Relaxed structures from a DFT study of Ni substituting for Si at the (101) twin boundary in MnP-type NiSi

They can include metastable forms and reference structures, such as a clean host or a free molecule. Learned potentials proposed many of the starting structures, and made any amorphous part.

A periodic cell (Ni113Si111), relaxed in r2SCAN with the first 40 atoms held:
224
Lattice="6.6893 7.5588 0 -6.6893 7.5588 0 0 0 26.6576" pbc="T T T"
Si -4.18 5.128 0.208
Si 2.509 5.129 0.208
Si -0.836 4.463 0.3
Ni -2.244 6.385 0.345
Ni 0.572 6.385 0.345
Ni 4.445 6.385 0.345
Si -0.836 12.023 0.3
Ni 0.572 13.943 0.345
Ni -2.636 4.137 1.7
Ni 0.964 4.137 1.699
Ni -2.636 11.696 1.7
Ni 0.964 11.696 1.699
Si 0.841 1.821 1.822
Ni -4.182 7.773 1.778
Ni 2.507 7.773 1.778
Si -2.514 9.378 1.822
Si 0.841 9.38 1.822
Si 4.175 9.378 1.822
Ni -0.835 7.816 1.908
Ni 5.854 7.816 1.908
Ni -0.835 4.036 24.75
Ni -0.835 11.595 24.75
Si -2.514 5.599 24.836
Si 0.841 5.6 24.835
Si 4.175 5.599 24.836
Si 0.841 13.159 24.835
Ni 2.507 3.994 24.88
Ni 2.507 11.553 24.88
Ni -5.725 7.917 24.958
Ni -2.636 7.916 24.958
Ni 0.964 7.916 24.958
Ni 4.053 7.916 24.958
Ni -2.244 2.605 26.313
Ni 0.572 2.605 26.313
Ni -2.244 10.165 26.313
Ni 0.572 10.164 26.313
Si -0.836 8.243 26.357
Si 5.853 8.243 26.357
Si -4.18 8.908 26.449
Si 2.509 8.908 26.449
Si -2.511 6.305 2.586
Si 0.834 6.303 2.585
Si 4.185 6.302 2.587
Si 0.829 13.859 2.586
Si -0.837 4.371 3.19
Si -0.837 11.921 3.205
Si 2.507 4.402 3.313
Si 2.506 11.961 3.314
Si -4.185 8.859 3.835
Si 2.506 8.859 3.834
Si -0.837 1.295 3.884
Si -0.839 8.865 3.889
Ni -2.503 2.864 4.019
Ni 0.824 2.866 4.021
Ni -2.51 10.424 4.035
Ni 0.831 10.425 4.035
Ni -4.191 6.607 4.137
Ni -0.837 6.577 4.138
Ni 2.508 6.607 4.136
Ni -0.836 14.124 4.147
Ni -0.836 4.375 5.499
Ni 2.497 4.369 5.538
Ni -5.854 8.207 5.461
Ni -2.516 8.221 5.464
Ni 0.838 8.223 5.468
Ni 4.179 8.204 5.45
Ni -0.834 11.921 5.52
Ni 2.511 11.93 5.539
Si 4.188 5.94 5.695
Si -2.507 5.958 5.678
Si 0.83 5.965 5.691
Si 0.826 13.51 5.716
Si -2.494 2.846 6.277
Si 0.815 2.852 6.287
Si -2.52 10.422 6.312
Si 0.84 10.425 6.319
Si -0.838 8.503 7.046
Si 2.515 8.495 7.04
Si 5.852 8.48 7.04
Si -4.197 8.494 7.051
Si -4.157 5.409 7.63
Si -0.842 5.406 7.635
Si 2.469 5.407 7.625
Si -0.84 12.944 7.719
Ni -5.858 6.983 7.833
Ni -2.51 6.999 7.79
Ni 0.826 6.999 7.832
Ni 4.173 6.982 7.781
Ni -0.851 3.143 7.861
Ni 2.465 3.126 7.854
Ni -0.848 10.694 7.88
Ni 2.558 10.688 7.851
Ni 4.071 4.71 9.09
Ni 0.936 12.307 9.102
Ni -2.504 4.762 9.201
Ni 0.818 4.798 9.193
Ni -4.227 8.486 9.332
Ni -0.837 8.521 9.323
Ni 2.543 8.474 9.31
Ni 5.855 8.483 9.311
Si 0.813 2.503 9.446
Si 0.859 10.064 9.449
Si -2.528 10.082 9.544
Si 4.193 10.062 9.503
Si 4.271 6.808 10.031
Si -2.519 6.979 10.023
Si 0.846 7.018 10.148
Si -5.985 6.851 10.191
Si -4.198 5.075 10.741
Si 2.508 5.056 10.733
Ni -0.845 12.685 10.666
Si -0.84 5.089 10.757
Ni 0.828 3.555 11.419
Ni 0.918 11.088 11.431
Si -0.853 2.011 11.507
Si -4.202 9.532 11.511
Si 2.548 9.511 11.483
Si -0.841 9.65 11.51
Ni -2.521 3.607 11.563
Ni -4.078 7.22 11.631
Ni 2.678 7.209 11.624
Ni -0.969 7.268 11.628
Ni -2.579 11.163 11.622
Ni 5.65 7.326 11.707
Ni -0.553 4.996 12.99
Ni 2.194 4.974 12.987
Si 4.231 6.008 13.008
Si -5.894 6.903 12.999
Si 0.848 6.927 12.991
Ni -0.475 12.485 13.018
Ni 2.249 12.551 12.995
Si -2.505 6.227 13.103
Si 4.188 9.972 13.532
Si 0.829 3.128 13.639
Si -2.516 9.922 13.556
Ni -0.548 1.225 13.69
Ni -4.479 8.742 13.675
Ni -0.543 8.766 13.665
Ni 2.228 8.767 13.658
Si 0.864 10.679 13.651
Ni -0.974 3.444 15.035
Ni 2.639 3.428 15.024
Ni 4.199 7.323 15.025
Ni -0.959 10.97 15.033
Ni 2.668 10.995 15.029
Si 2.53 5.743 15.138
Ni -2.508 7.375 15.091
Si -0.842 13.281 15.14
Si -4.169 5.758 15.155
Si -0.843 5.763 15.153
Ni -5.871 7.299 15.227
Ni 0.854 7.311 15.22
Si -0.841 1.264 15.913
Si -4.195 8.819 15.91
Si -0.819 8.815 15.911
Si 2.531 8.812 15.893
Si 0.836 3.204 16.518
Si 0.851 10.758 16.514
Si -2.507 10.722 16.638
Si -2.502 3.159 16.656
Si -2.507 6.275 17.147
Si 4.188 6.271 17.123
Si 0.846 6.27 17.2
Si 0.835 13.825 17.21
Ni 2.51 4.706 17.348
Ni -0.828 4.711 17.352
Ni -0.828 12.259 17.351
Ni 2.509 12.266 17.355
Ni 0.831 0.995 17.467
Ni -2.506 8.522 17.458
Ni 4.186 8.513 17.462
Ni 0.856 8.555 17.46
Ni 0.837 3.205 18.829
Ni -4.175 6.917 18.782
Ni -0.836 6.914 18.782
Ni 2.523 6.916 18.778
Ni 5.844 6.914 18.785
Ni 0.839 10.761 18.826
Ni -2.506 3.21 18.881
Ni -2.506 10.761 18.867
Si -0.836 1.616 19.023
Si -4.182 9.181 19.005
Si -0.83 9.173 19.012
Si 2.512 9.182 19.009
Si -0.829 4.713 19.625
Si 2.511 4.716 19.617
Si -0.832 12.267 19.622
Si 2.506 12.277 19.623
Si -5.858 6.641 20.354
Si -2.503 6.639 20.357
Si 0.839 6.642 20.352
Si 4.185 6.633 20.361
Si 0.839 2.177 20.962
Si -2.504 9.726 20.973
Si 0.838 9.736 20.96
Si 4.184 9.728 20.979
Ni -4.18 8.145 21.111
Ni -0.83 8.147 21.149
Ni 2.511 8.145 21.112
Ni -2.511 4.436 21.198
Ni 0.846 4.438 21.193
Ni 5.857 8.147 21.153
Ni -2.511 11.99 21.199
Ni 0.842 11.996 21.194
Ni -0.834 2.794 22.517
Ni -4.181 10.388 22.523
Ni -0.835 10.353 22.516
Ni 2.506 10.389 22.523
Ni -5.859 6.645 22.628
Ni -2.502 6.643 22.627
Ni 0.832 6.645 22.627
Ni 4.186 6.644 22.629
Si -4.181 5.082 22.826
Si -0.834 5.08 22.771
Si 2.509 5.08 22.827
Si -0.836 12.639 22.772
Si -4.181 8.18 23.34
Si 2.508 8.181 23.341
Si -0.835 8.146 23.46
Si 5.854 8.146 23.463
Si 0.833 2.522 24.072
Si -2.505 10.082 24.072
Si 0.832 10.081 24.072
Si 4.184 10.083 24.072

A periodic cell (Ni113Si111), relaxed in r2SCAN with the first 40 atoms held:
224
Lattice="6.6893 7.5588 0 -6.6893 7.5588 0 0 0 26.6576" pbc="T T T"
Si -4.18 5.128 0.208
Si 2.509 5.129 0.208
Si -0.836 4.463 0.3
Ni -2.244 6.385 0.345
Ni 0.572 6.385 0.345
Ni 4.445 6.385 0.345
Si -0.836 12.023 0.3
Ni 0.572 13.943 0.345
Ni -2.636 4.137 1.7
Ni 0.964 4.137 1.699
Ni -2.636 11.696 1.7
Ni 0.964 11.696 1.699
Si 0.841 1.821 1.822
Ni -4.182 7.773 1.778
Ni 2.507 7.773 1.778
Si -2.514 9.378 1.822
Si 0.841 9.38 1.822
Si 4.175 9.378 1.822
Ni -0.835 7.816 1.908
Ni 5.854 7.816 1.908
Ni -0.835 4.036 24.75
Ni -0.835 11.595 24.75
Si -2.514 5.599 24.836
Si 0.841 5.6 24.835
Si 4.175 5.599 24.836
Si 0.841 13.159 24.835
Ni 2.507 3.994 24.88
Ni 2.507 11.553 24.88
Ni -5.725 7.917 24.958
Ni -2.636 7.916 24.958
Ni 0.964 7.916 24.958
Ni 4.053 7.916 24.958
Ni -2.244 2.605 26.313
Ni 0.572 2.605 26.313
Ni -2.244 10.165 26.313
Ni 0.572 10.164 26.313
Si -0.836 8.243 26.357
Si 5.853 8.243 26.357
Si -4.18 8.908 26.449
Si 2.509 8.908 26.449
Si -2.506 6.304 2.586
Si 0.833 6.301 2.583
Si 4.182 6.301 2.585
Si 0.831 13.86 2.584
Si -0.836 4.366 3.191
Si -0.836 11.923 3.194
Si 2.507 4.397 3.316
Si 2.507 11.961 3.313
Si -4.186 8.858 3.832
Si 2.509 8.855 3.829
Si -0.84 1.296 3.885
Si -0.832 8.856 3.888
Ni -2.506 2.864 4.021
Ni 0.825 2.862 4.022
Ni -2.504 10.419 4.023
Ni 0.833 10.42 4.023
Ni -4.188 6.605 4.133
Ni -0.831 6.568 4.138
Ni 2.505 6.601 4.132
Ni -0.836 14.124 4.137
Ni -2.514 8.208 5.448
Ni 4.174 8.213 5.442
Ni -0.834 4.362 5.495
Ni 2.505 4.36 5.541
Ni -5.857 8.205 5.456
Ni 0.853 8.205 5.456
Ni -0.832 11.919 5.499
Ni 2.507 11.92 5.537
Si -2.507 5.942 5.674
Si 0.838 5.944 5.698
Si 4.182 5.944 5.677
Si 0.833 13.503 5.698
Si -2.507 2.847 6.287
Si 0.816 2.848 6.298
Si -2.507 10.412 6.291
Si 0.85 10.406 6.299
Si -4.188 8.487 7.021
Si -0.83 8.481 7.016
Si 5.847 8.476 7.049
Si 2.515 8.481 7.056
Si -0.844 5.377 7.637
Si -4.178 5.384 7.651
Si 2.529 5.405 7.668
Ni 4.181 6.979 7.728
Si -0.861 12.957 7.654
Ni 2.499 3.124 7.845
Ni -5.85 6.967 7.81
Ni -2.51 6.973 7.777
Ni 0.826 6.966 7.81
Ni -0.83 10.68 7.84
Ni -0.861 3.123 7.864
Ni 2.53 10.684 7.868
Ni -2.507 12.203 9.127
Ni -2.507 4.7 9.198
Ni 0.846 4.785 9.181
Ni 0.82 12.344 9.181
Ni -0.752 0.937 9.32
Ni -4.194 8.468 9.289
Ni -0.823 8.467 9.289
Ni 2.422 8.497 9.322
Si 0.856 2.513 9.442
Si 0.813 10.073 9.443
Si 4.18 9.93 9.517
Si -2.508 10.013 9.474
Si -2.509 6.919 10.001
Ni 4.18 6.851 10.088
Si -5.84 6.967 10.124
Si 0.82 6.966 10.124
Si -4.19 5.024 10.739
Si -0.828 5.025 10.74
Si 2.597 5.19 10.704
Si -0.928 12.75 10.705
Ni 0.902 3.578 11.41
Ni 0.768 11.138 11.41
Si -0.807 1.991 11.499
Ni -2.509 3.557 11.519
Si -4.16 9.529 11.502
Si -0.86 9.529 11.502
Si 2.476 9.55 11.499
Ni -2.51 11.144 11.496
Ni -4.043 7.211 11.624
Ni -0.976 7.211 11.625
Ni 2.478 7.266 11.688
Ni 5.882 7.267 11.689
Ni -0.605 4.964 12.98
Ni 2.291 4.998 12.972
Si 4.179 6.428 13.027
Ni 2.276 12.523 12.98
Ni -0.622 12.557 12.973
Si -2.51 6.283 13.142
Si -5.809 6.877 13.08
Si 0.791 6.878 13.079
Si -2.509 10.128 13.514
Si 4.181 10.066 13.526
Si 0.858 3.136 13.612
Si 0.814 10.695 13.612
Ni -0.569 1.236 13.693
Ni -4.406 8.766 13.681
Ni -0.611 8.766 13.681
Ni 2.241 8.794 13.693
Ni -0.943 3.454 15.038
Ni 2.635 3.467 15.036
Ni -0.964 11.027 15.035
Ni 2.615 11.012 15.039
Si 2.522 5.791 15.124
Ni -2.511 7.365 15.142
Ni 4.179 7.404 15.106
Si -0.854 13.35 15.125
Si -4.181 5.764 15.152
Si -0.84 5.765 15.152
Ni -5.84 7.345 15.257
Ni 0.822 7.345 15.257
Si -0.823 1.294 15.925
Si -4.175 8.858 15.919
Si -0.842 8.859 15.918
Si 2.495 8.853 15.926
Si 0.846 3.226 16.533
Si 0.824 10.785 16.533
Si -2.508 3.191 16.639
Si -2.508 10.751 16.652
Si 4.181 6.296 17.142
Si -2.509 6.278 17.175
Si 0.838 6.287 17.22
Si 0.833 13.846 17.221
Ni -0.826 4.717 17.361
Ni 2.509 4.731 17.361
Ni -0.837 12.289 17.361
Ni 2.498 12.276 17.361
Ni 0.844 1.016 17.478
Ni -2.507 8.538 17.473
Ni 4.183 8.546 17.466
Ni 0.826 8.575 17.477
Ni 0.837 3.217 18.84
Ni -4.176 6.929 18.792
Ni -0.843 6.925 18.797
Ni 2.517 6.932 18.788
Ni 5.843 6.929 18.793
Ni 0.829 10.775 18.84
Ni -2.509 3.216 18.873
Ni -2.509 10.777 18.881
Si -0.836 1.629 19.025
Si -4.181 9.194 19.018
Si -0.839 9.186 19.031
Si 2.505 9.196 19.011
Si -0.834 4.718 19.631
Si 2.507 4.729 19.626
Si -0.836 12.282 19.631
Si 2.505 12.283 19.626
Si -2.507 6.644 20.367
Si 4.183 6.646 20.366
Si -5.858 6.651 20.36
Si 0.834 6.651 20.36
Si 0.836 2.185 20.968
Si -2.507 9.736 20.982
Si 0.836 9.744 20.968
Si 4.182 9.737 20.978
Ni -4.182 8.153 21.118
Ni 2.508 8.155 21.116
Ni -2.515 4.442 21.204
Ni 0.843 4.446 21.199
Ni -0.834 8.154 21.159
Ni 5.855 8.155 21.157
Ni -2.514 12.002 21.205
Ni 0.841 12.005 21.199
Ni -0.837 2.799 22.52
Ni 2.506 2.834 22.527
Ni -0.836 10.357 22.521
Ni 2.506 10.393 22.526
Ni -5.86 6.65 22.632
Ni -2.504 6.648 22.633
Ni 0.83 6.649 22.632
Ni 4.185 6.649 22.633
Si -4.182 5.086 22.83
Si -0.836 5.085 22.775
Si 2.507 5.086 22.831
Si -0.837 12.644 22.775
Si -4.182 8.185 23.344
Si 2.508 8.185 23.343
Si -0.836 8.149 23.466
Si 5.853 8.15 23.465
Si 0.831 2.524 24.074
Si -2.506 10.084 24.075
Si 0.832 10.082 24.074
Si 4.183 10.084 24.074

A periodic cell (Ni113Si111), relaxed in r2SCAN with the first 40 atoms held:
224
Lattice="6.6893 7.5588 0 -6.6893 7.5588 0 0 0 26.6576" pbc="T T T"
Si -4.18 5.128 0.208
Si 2.509 5.129 0.208
Si -0.836 4.463 0.3
Ni -2.244 6.385 0.345
Ni 0.572 6.385 0.345
Ni 4.445 6.385 0.345
Si -0.836 12.023 0.3
Ni 0.572 13.943 0.345
Ni -2.636 4.137 1.7
Ni 0.964 4.137 1.699
Ni -2.636 11.696 1.7
Ni 0.964 11.696 1.699
Si 0.841 1.821 1.822
Ni -4.182 7.773 1.778
Ni 2.507 7.773 1.778
Si -2.514 9.378 1.822
Si 0.841 9.38 1.822
Si 4.175 9.378 1.822
Ni -0.835 7.816 1.908
Ni 5.854 7.816 1.908
Ni -0.835 4.036 24.75
Ni -0.835 11.595 24.75
Si -2.514 5.599 24.836
Si 0.841 5.6 24.835
Si 4.175 5.599 24.836
Si 0.841 13.159 24.835
Ni 2.507 3.994 24.88
Ni 2.507 11.553 24.88
Ni -5.725 7.917 24.958
Ni -2.636 7.916 24.958
Ni 0.964 7.916 24.958
Ni 4.053 7.916 24.958
Ni -2.244 2.605 26.313
Ni 0.572 2.605 26.313
Ni -2.244 10.165 26.313
Ni 0.572 10.164 26.313
Si -0.836 8.243 26.357
Si 5.853 8.243 26.357
Si -4.18 8.908 26.449
Si 2.509 8.908 26.449
Si -2.507 6.304 2.585
Si 0.835 6.302 2.584
Si 4.183 6.302 2.584
Si 0.828 13.861 2.585
Si -0.835 4.369 3.191
Si -0.838 11.926 3.197
Si 2.509 4.403 3.317
Si 2.506 11.964 3.313
Si -4.184 8.86 3.829
Si 2.508 8.862 3.827
Si -0.838 1.303 3.882
Si -0.835 8.86 3.884
Ni -2.505 2.868 4.022
Ni 0.83 2.867 4.024
Ni -2.506 10.423 4.027
Ni 0.83 10.426 4.023
Ni -4.188 6.608 4.134
Ni -0.832 6.573 4.139
Ni 2.51 6.609 4.135
Ni -0.84 14.133 4.142
Ni -0.83 4.37 5.5
Ni 2.51 4.37 5.547
Ni -5.854 8.216 5.457
Ni -2.513 8.215 5.452
Ni 0.849 8.216 5.457
Ni 4.175 8.213 5.451
Ni -0.837 11.929 5.506
Ni 2.504 11.93 5.541
Si -2.507 5.947 5.673
Si 0.841 5.957 5.698
Si 4.183 5.955 5.699
Si 0.83 13.516 5.698
Si -2.507 2.857 6.286
Si 0.832 2.862 6.295
Si -2.507 10.417 6.293
Si 0.833 10.421 6.295
Si -4.19 8.496 7.024
Si -0.827 8.49 7.02
Si 2.514 8.496 7.031
Si 5.847 8.49 7.026
Si -0.827 5.4 7.636
Si -4.194 5.407 7.65
Si 2.517 5.403 7.665
Si -0.848 12.954 7.652
Ni -5.865 6.987 7.825
Ni -2.51 6.989 7.761
Ni 0.842 6.986 7.824
Ni 4.18 6.982 7.819
Ni -0.846 3.142 7.854
Ni 2.513 3.137 7.864
Ni -0.843 10.693 7.859
Ni 2.515 10.704 7.858
Ni -2.507 4.745 9.177
Ni 0.852 4.794 9.199
Ni 4.184 4.756 9.212
Ni 0.817 12.353 9.2
Ni -4.192 8.496 9.286
Ni -0.824 8.496 9.286
Ni 2.513 8.484 9.286
Ni 5.849 8.483 9.286
Si 0.825 2.496 9.427
Si 0.846 10.055 9.428
Si -2.508 10.058 9.493
Si 4.181 10.052 9.48
Si -2.508 6.96 9.977
Si 4.181 6.949 10.089
Si -5.847 6.994 10.136
Si 0.828 6.994 10.136
Si -4.171 5.068 10.734
Si -0.847 5.068 10.735
Si 2.509 5.067 10.842
Si -0.836 12.626 10.845
Ni 0.779 3.53 11.395
Ni 0.891 11.09 11.396
Si -0.859 1.951 11.488
Ni -2.511 3.564 11.542
Si 2.527 9.509 11.488
Si -4.187 9.561 11.498
Si -0.833 9.561 11.499
Ni -2.51 11.15 11.499
Ni -4.015 7.247 11.607
Ni -1.002 7.247 11.609
Ni 2.557 7.226 11.62
Ni 5.803 7.227 11.622
Ni -4.388 4.971 12.977
Ni -0.628 4.971 12.977
Ni 1.943 4.995 13.024
Si -5.792 6.947 13.003
Si 0.776 6.944 13.005
Ni -0.269 12.556 13.028
Si -2.509 6.299 13.141
Si 4.181 9.907 13.504
Si -2.509 10.191 13.539
Si 0.789 3.087 13.613
Si 0.884 10.645 13.613
Ni -0.547 1.18 13.666
Ni 4.181 4.976 13.719
Ni 2.219 8.738 13.666
Ni -4.392 8.784 13.674
Ni -0.624 8.783 13.674
Ni -1.013 3.411 15.02
Ni 2.685 10.97 15.021
Ni 2.559 3.451 15.056
Si 2.522 5.759 15.14
Ni 4.18 7.318 15.08
Ni -2.509 7.361 15.148
Ni -0.887 11.01 15.055
Si -0.853 13.318 15.142
Si -4.158 5.733 15.152
Si -0.861 5.733 15.152
Ni -5.826 7.316 15.225
Ni 0.808 7.316 15.226
Si -0.849 1.233 15.9
Si -4.182 8.848 15.916
Si -0.835 8.849 15.915
Si 2.521 8.791 15.901
Si 0.793 3.198 16.526
Si 0.878 10.757 16.526
Si -2.507 10.747 16.624
Si -2.508 3.139 16.664
Si 4.181 6.266 17.15
Si -2.508 6.27 17.175
Si 0.829 6.269 17.203
Si 0.843 13.829 17.203
Ni -0.836 4.698 17.365
Ni 2.488 4.708 17.357
Ni -0.815 12.267 17.357
Ni 2.509 12.258 17.365
Ni 0.83 0.996 17.466
Ni -2.507 8.531 17.468
Ni 4.183 8.507 17.479
Ni 0.84 8.555 17.466
Ni 0.827 3.201 18.836
Ni -4.178 6.918 18.789
Ni -0.841 6.915 18.793
Ni 2.514 6.914 18.788
Ni 5.846 6.911 18.793
Ni 0.84 10.76 18.836
Ni -2.509 3.209 18.889
Ni -2.509 10.763 18.866
Si -0.839 1.611 19.026
Si -4.186 9.185 19.005
Si -0.834 9.177 19.018
Si 2.508 9.177 19.012
Si -0.832 4.714 19.635
Si 2.506 4.712 19.622
Si -0.833 12.265 19.627
Si 2.505 12.278 19.63
Si -5.858 6.639 20.36
Si -2.506 6.639 20.364
Si 0.835 6.639 20.36
Si 4.183 6.631 20.362
Si 0.837 2.175 20.964
Si -2.507 9.727 20.974
Si 0.835 9.733 20.964
Si 4.182 9.725 20.982
Ni -4.182 8.146 21.113
Ni 2.508 8.143 21.116
Ni -2.513 4.433 21.203
Ni 0.843 4.435 21.199
Ni -0.833 8.147 21.154
Ni 5.855 8.144 21.157
Ni -2.514 11.99 21.202
Ni 0.841 11.993 21.198
Ni -0.835 2.793 22.518
Ni -4.183 10.388 22.524
Ni -0.837 10.352 22.518
Ni 2.505 10.387 22.524
Ni -5.86 6.644 22.632
Ni -2.505 6.643 22.63
Ni 0.83 6.644 22.632
Ni 4.185 6.643 22.631
Si -4.183 5.081 22.829
Si -0.836 5.08 22.774
Si 2.508 5.08 22.829
Si -0.837 12.638 22.773
Si -4.182 8.181 23.342
Si 2.508 8.181 23.343
Si -0.837 8.146 23.463
Si 5.853 8.146 23.465
Si 0.833 2.522 24.073
Si -2.506 10.082 24.073
Si 0.831 10.081 24.073
Si 4.183 10.083 24.073

A periodic cell (Ni113Si111), relaxed in r2SCAN with the first 40 atoms held:
224
Lattice="6.6893 7.5588 0 -6.6893 7.5588 0 0 0 26.6576" pbc="T T T"
Si -4.18 5.128 0.208
Si 2.509 5.129 0.208
Si -0.836 4.463 0.3
Ni -2.244 6.385 0.345
Ni 0.572 6.385 0.345
Ni 4.445 6.385 0.345
Si -0.836 12.023 0.3
Ni 0.572 13.943 0.345
Ni -2.636 4.137 1.7
Ni 0.964 4.137 1.699
Ni -2.636 11.696 1.7
Ni 0.964 11.696 1.699
Si 0.841 1.821 1.822
Ni -4.182 7.773 1.778
Ni 2.507 7.773 1.778
Si -2.514 9.378 1.822
Si 0.841 9.38 1.822
Si 4.175 9.378 1.822
Ni -0.835 7.816 1.908
Ni 5.854 7.816 1.908
Ni -0.835 4.036 24.75
Ni -0.835 11.595 24.75
Si -2.514 5.599 24.836
Si 0.841 5.6 24.835
Si 4.175 5.599 24.836
Si 0.841 13.159 24.835
Ni 2.507 3.994 24.88
Ni 2.507 11.553 24.88
Ni -5.725 7.917 24.958
Ni -2.636 7.916 24.958
Ni 0.964 7.916 24.958
Ni 4.053 7.916 24.958
Ni -2.244 2.605 26.313
Ni 0.572 2.605 26.313
Ni -2.244 10.165 26.313
Ni 0.572 10.164 26.313
Si -0.836 8.243 26.357
Si 5.853 8.243 26.357
Si -4.18 8.908 26.449
Si 2.509 8.908 26.449
Si -2.505 6.301 2.586
Si 0.833 6.3 2.583
Si 4.185 6.301 2.582
Si 0.835 13.858 2.584
Si -0.834 4.362 3.19
Si -0.837 11.92 3.186
Si 2.509 4.397 3.308
Si 2.51 11.955 3.317
Si -4.181 8.85 3.828
Si 2.513 8.857 3.825
Si -0.835 1.294 3.882
Si -0.833 8.852 3.885
Ni -2.5 2.859 4.028
Ni 0.834 2.856 4.021
Ni -2.505 10.412 4.019
Ni 0.832 10.416 4.023
Ni -4.182 6.598 4.134
Ni -0.832 6.563 4.137
Ni 2.51 6.602 4.126
Ni -0.835 14.121 4.134
Ni -5.854 8.191 5.446
Ni -2.508 8.188 5.442
Ni 0.858 8.201 5.448
Ni 4.181 8.204 5.45
Ni -0.82 4.35 5.497
Ni 2.514 4.336 5.528
Ni -0.839 11.902 5.486
Ni 2.513 11.915 5.547
Si -2.496 5.926 5.681
Si 0.851 5.935 5.683
Si 4.181 5.93 5.667
Si 0.829 13.487 5.686
Si 0.84 2.83 6.292
Si -2.491 2.853 6.299
Si -2.506 10.382 6.288
Si 0.835 10.407 6.295
Si -4.185 8.442 7.007
Si -0.82 8.46 7.003
Si 2.518 8.492 7.022
Si 5.854 8.476 7.022
Si -0.81 5.372 7.636
Si 2.521 5.355 7.631
Si -0.858 12.913 7.622
Si -4.18 5.405 7.662
Ni -5.893 6.944 7.796
Ni -2.475 6.95 7.784
Ni 0.871 6.957 7.796
Ni 4.172 6.961 7.767
Ni -0.812 3.112 7.87
Ni 2.512 3.091 7.855
Ni -0.849 10.654 7.854
Ni 2.52 10.692 7.865
Ni 0.861 4.736 9.177
Ni -2.492 4.757 9.199
Ni -4.211 8.43 9.223
Ni -2.507 12.242 9.181
Ni 0.812 12.316 9.182
Ni -0.762 8.439 9.259
Ni 2.523 8.475 9.288
Ni 5.842 8.459 9.288
Si 0.853 10.043 9.448
Si 0.871 2.444 9.503
Si -2.535 9.944 9.47
Si 4.195 10.05 9.481
Si 4.185 6.897 9.994
Si -2.518 7.016 10.04
Si 0.901 6.94 10.096
Si -5.869 6.984 10.105
Si -0.8 5.037 10.739
Si -4.197 5.057 10.73
Si 2.524 5.008 10.753
Si -0.861 12.544 10.768
Ni 0.842 3.574 11.441
Si -0.833 9.517 11.407
Ni -2.557 11.067 11.448
Ni 0.848 11.094 11.437
Si -0.779 1.963 11.495
Ni -2.489 3.589 11.487
Si 2.54 9.524 11.497
Ni -4.149 7.182 11.579
Ni -0.834 7.196 11.573
Ni 2.659 7.197 11.624
Ni 5.716 7.191 11.617
Ni -2.521 8.634 12.638
Ni 2.4 4.908 13.004
Ni -4.382 4.976 12.985
Ni -0.664 5.013 12.992
Si -5.859 6.907 13.05
Ni -0.64 12.529 13.015
Si -2.527 6.371 13.097
Si 0.895 6.827 13.081
Si 4.198 6.418 13.173
Si 4.191 10.141 13.495
Si 0.739 3.204 13.641
Ni -0.338 8.795 13.633
Si -2.623 10.625 13.63
Si 0.901 10.722 13.648
Ni -0.62 1.205 13.678
Ni 2.32 8.75 13.68
Ni -4.645 8.911 13.656
Ni -1.022 3.499 15.053
Ni 2.46 3.52 15.135
Si -4.189 5.798 15.142
Si -0.856 5.827 15.147
Ni -2.54 7.433 15.107
Ni -0.87 11.048 15.062
Ni 2.679 11.037 15.051
Si 2.496 5.794 15.168
Ni 4.18 7.381 15.185
Si -0.841 13.342 15.182
Ni -5.882 7.354 15.252
Ni 0.864 7.352 15.268
Si -0.846 1.312 15.926
Si -4.225 8.889 15.868
Si -0.817 8.876 15.852
Si 2.512 8.869 15.932
Si 0.742 3.245 16.589
Si -2.518 10.772 16.593
Si 0.878 10.797 16.55
Si -2.515 3.189 16.69
Si -2.524 6.34 17.141
Si 0.82 6.299 17.236
Si 4.174 6.277 17.201
Si 0.832 13.858 17.227
Ni 2.486 4.731 17.382
Ni -4.174 4.753 17.37
Ni -0.875 4.763 17.383
Ni -2.516 8.585 17.433
Ni -0.831 12.286 17.368
Ni 0.826 1.026 17.483
Ni 4.179 8.541 17.493
Ni 0.822 8.588 17.475
Ni -4.18 6.948 18.792
Ni -0.862 6.945 18.799
Ni 2.504 6.933 18.801
Ni 5.843 6.93 18.807
Ni 0.836 10.787 18.846
Ni -2.519 3.226 18.905
Ni 0.812 3.229 18.865
Ni -2.512 10.783 18.853
Si -0.844 1.629 19.044
Si -4.186 9.213 19.003
Si -0.848 9.203 19.012
Si 2.496 9.195 19.022
Si -4.189 4.744 19.636
Si -0.847 4.74 19.648
Si 2.504 4.727 19.637
Si -0.841 12.283 19.636
Si 4.177 6.649 20.375
Si -5.86 6.658 20.367
Si -2.517 6.657 20.372
Si 0.822 6.658 20.364
Si 0.828 2.189 20.978
Si -2.511 9.748 20.966
Si 0.832 9.75 20.969
Si 4.175 9.738 20.994
Ni -4.185 8.167 21.115
Ni 2.5 8.158 21.124
Ni -2.523 4.45 21.215
Ni 0.835 4.452 21.207
Ni -0.841 8.166 21.153
Ni 5.849 8.157 21.169
Ni -2.517 12.006 21.21
Ni 0.838 12.01 21.204
Ni -0.84 2.801 22.527
Ni 2.505 2.838 22.526
Ni -0.841 10.36 22.518
Ni 2.501 10.396 22.531
Ni -5.863 6.654 22.637
Ni -2.509 6.654 22.637
Ni 0.827 6.654 22.635
Ni 4.182 6.654 22.64
Si -4.187 5.089 22.835
Si -0.84 5.089 22.779
Si 2.505 5.09 22.832
Si -0.84 12.648 22.777
Si -4.182 8.19 23.343
Si 2.505 8.189 23.348
Si -0.838 8.153 23.463
Si 5.852 8.153 23.473
Si 0.832 2.525 24.075
Si -2.508 10.085 24.075
Si 0.828 10.083 24.075
Si 4.18 10.085 24.077
